Relaxed structures from a DFT study of the aqueous cleavage of the Si-Si bond of SiHF-Si on an edge of a ten-atom cage cut from silicon and capped with H, as on a (100) face (a cluster model of silicon) by F⁻; 3 further explicit waters

They can include metastable forms and fragments. Learned potentials proposed many of the starting structures.

The reactants' complex (2 F, 21 H, 3 O and 10 Si atoms, charge -1, singlet), relaxed in B3LYP-D4 in a continuum of water:
36
pbc="F F F"
F 1.841 1.877 -1.365
Si 1.858 1.315 0.195
Si -0.131 1.951 1.26
Si 0.036 1.22 3.489
Si 0.3 -1.11 3.553
Si -1.539 -2.133 2.513
Si -1.694 -1.421 0.281
Si -1.978 0.909 0.252
Si 0.269 -2.037 -0.848
Si 2.123 -1.015 0.166
Si 2.261 -1.703 2.41
F -0.684 0.987 -4.317
O -2.582 -0.604 -3.589
O 1.814 0.346 -3.953
O -0.375 3.169 -2.925
H 3.034 1.983 0.813
H -0.265 3.435 1.213
H -1.203 1.611 4.217
H 1.192 1.885 4.151
H 0.397 -1.56 4.972
H -1.381 -3.613 2.562
H -2.788 -1.779 3.243
H -2.869 -2.07 -0.369
H -2.154 1.395 -1.142
H -3.201 1.265 1.024
H 0.193 -1.659 -2.282
H 0.439 -3.515 -0.765
H 3.382 -1.358 -0.556
H 2.443 -3.18 2.45
H 3.443 -1.072 3.058
H -1.849 0.024 -3.852
H -3.036 -0.16 -2.859
H 0.854 0.566 -4.105
H 2.021 0.779 -3.111
H 0.347 2.932 -2.323
H -0.52 2.341 -3.461

The products' complex (2 F, 21 H, 3 O and 10 Si atoms, charge -1, singlet), relaxed in B3LYP-D4 in a continuum of water:
36
pbc="F F F"
F 0.82 -0.929 -0.087
Si -0.497 -2 -0.604
Si -1.911 -0.594 0.634
Si -1.175 -0.486 2.858
Si 0.929 0.521 3.117
Si 0.863 2.684 2.22
Si 0.34 2.551 -0.06
Si -1.771 1.551 -0.302
Si 2.101 1.48 -1.192
Si 3.536 0.18 0.139
Si 2.7 -0.69 2.155
F -1.807 -3.048 -1.119
O -4.004 -2.016 -2.452
O -0.185 -1.621 -2.229
O -2.069 -0.681 -3.988
H 0.223 -3.164 -0.028
H -3.351 -0.992 0.656
H -1.124 -1.857 3.444
H -2.144 0.29 3.688
H 1.199 0.627 4.583
H -0.158 3.504 2.934
H 2.182 3.354 2.402
H 0.243 3.941 -0.602
H -2.122 1.502 -1.751
H -2.757 2.47 0.342
H 1.59 0.673 -2.334
H 2.925 2.562 -1.812
H 4.73 1.017 0.464
H 3.82 -0.65 3.145
H 2.343 -2.125 2
H -3.454 -1.499 -3.081
H -1.909 -1.12 -4.837
H -3.328 -2.453 -1.898
H 0.552 -0.998 -2.33
H -1.37 -1.033 -3.384
H 4.039 -0.951 -0.692

An intermediate (2 F, 21 H, 3 O and 10 Si atoms, charge -1, singlet), relaxed in B3LYP-D4 in a continuum of water:
36
pbc="F F F"
F 1.965 1.34 -0.354
Si 0.389 1.459 0.571
Si 1.206 0.02 2.246
Si 2.687 -1.521 1.281
Si 1.605 -2.688 -0.446
Si -0.197 -3.862 0.497
Si -1.708 -2.356 1.477
Si -0.581 -1.184 3.172
Si -2.509 -0.925 -0.204
Si -0.73 0.282 -1.141
Si 0.753 -1.259 -2.104
F -1.168 1.727 1.452
O -0.737 4.237 -2.125
O 1.637 2.856 -2.551
O -2.59 3.528 -0.124
H 0.599 2.929 0.596
H 1.913 0.758 3.338
H 3.144 -2.522 2.29
H 3.909 -0.848 0.758
H 2.552 -3.668 -1.061
H -0.889 -4.662 -0.554
H 0.304 -4.82 1.525
H -2.844 -3.125 2.069
H -0.091 -2.179 4.172
H -1.529 -0.283 3.886
H -3.183 -1.768 -1.236
H -3.548 -0.015 0.356
H -1.268 1.164 -2.219
H 0.059 -2.107 -3.117
H 1.87 -0.572 -2.811
H -0.453 5.153 -1.991
H 0.101 3.731 -2.256
H 1.843 2.277 -1.781
H 1.543 2.248 -3.3
H -1.91 3.745 -0.798
H -2.146 2.908 0.488

An intermediate (2 F, 21 H, 3 O and 10 Si atoms, charge -1, singlet), relaxed in B3LYP-D4 in a continuum of water:
36
pbc="F F F"
F -0.181 2.575 3.395
Si 0.032 1.525 2.158
Si -0.97 2.499 0.281
Si 0.367 2.423 -1.653
Si 0.018 0.591 -3.084
Si -2.273 0.131 -3.271
Si -3.108 -0.456 -1.159
Si -3.106 1.533 0.08
Si -1.752 -2.061 -0.107
Si 0.523 -1.502 0.165
Si 1.066 -1.271 -2.121
F 1.661 1.473 2.082
O 3.793 -1.991 1.082
O 3.465 -0.47 3.376
O 1.262 -2.277 3.527
H -0.454 0.245 2.702
H -1.161 3.932 0.662
H 0.095 3.692 -2.389
H 1.795 2.47 -1.226
H 0.549 0.987 -4.427
H -3.022 1.303 -3.811
H -2.464 -0.99 -4.236
H -4.537 -0.88 -1.296
H -3.643 1.321 1.455
H -3.984 2.541 -0.581
H -1.896 -3.331 -0.886
H -2.421 -2.341 1.204
H 0.294 -0.005 0.372
H 2.538 -1.089 -2.331
H 0.71 -2.48 -2.928
H 2.834 -2.003 0.85
H 4.221 -1.568 0.321
H 2.982 0.312 3.064
H 3.697 -0.953 2.547
H 1.06 -2.235 2.567
H 2.014 -1.651 3.617

An intermediate (2 F, 21 H, 3 O and 10 Si atoms, charge -1, singlet), relaxed in B3LYP-D4 in a continuum of water:
36
pbc="F F F"
F 2.945 -0.359 -0.756
Si 2.786 0.941 0.27
Si 1.174 0.77 1.975
Si 0.883 -1.528 2.419
Si -1.098 -2.458 1.585
Si -2.83 -1.183 2.52
Si -2.845 0.91 1.469
Si -0.815 2.035 1.857
Si -3.094 0.57 -0.839
Si -1.019 -0.22 -1.605
Si -1.168 -2.412 -0.763
F 3.988 0.298 1.305
O 2.504 -0.709 -3.524
O 1.511 1.676 -0.993
O 2.502 2.039 -3.426
H 3.608 2.118 -0.08
H 1.877 1.293 3.188
H 2.067 -2.266 1.89
H 0.898 -1.716 3.9
H -1.184 -3.857 2.111
H -2.639 -1.058 3.995
H -4.148 -1.849 2.309
H -3.93 1.751 2.064
H -0.657 3.117 0.845
H -0.923 2.723 3.18
H -3.434 1.905 -1.427
H -4.329 -0.258 -1.042
H -1.363 -0.522 -3.055
H -2.379 -3.211 -1.145
H -0.014 -3.258 -1.208
H 2.582 -0.729 -2.552
H 1.619 -1.061 -3.707
H 1.882 1.895 -1.903
H 0.684 1.089 -1.174
H 1.872 2.452 -4.036
H 2.488 1.074 -3.645

A reactant or product on its own (2 F, 16 H and 10 Si atoms, singlet), relaxed in B3LYP-D4 in a continuum of water:
28
pbc="F F F"
F -2.286 2.771 1.887
Si -3.103 2.251 0.586
F -2.575 3.201 -0.619
Si -2.58 0.008 0.145
Si -1.501 -0.069 -1.939
Si 0.661 0.867 -1.848
Si 2.189 -0.876 -2.217
Si 1.901 -2.484 -0.532
Si 2.404 -1.515 1.546
Si 0.872 0.22 1.936
Si 1.111 1.831 0.245
Si -1.275 -0.755 1.941
H -4.518 2.616 0.811
H -3.887 -0.705 0.093
H -1.413 -1.489 -2.373
H -2.338 0.664 -2.927
H 0.783 1.903 -2.913
H 3.586 -0.361 -2.175
H 1.953 -1.474 -3.561
H 2.745 -3.685 -0.785
H 0.475 -2.912 -0.524
H 2.304 -2.526 2.635
H 3.797 -0.99 1.523
H 1.12 0.848 3.266
H 0.204 2.984 0.49
H 2.51 2.34 0.255
H -1.985 -0.429 3.208
H -1.153 -2.235 1.847
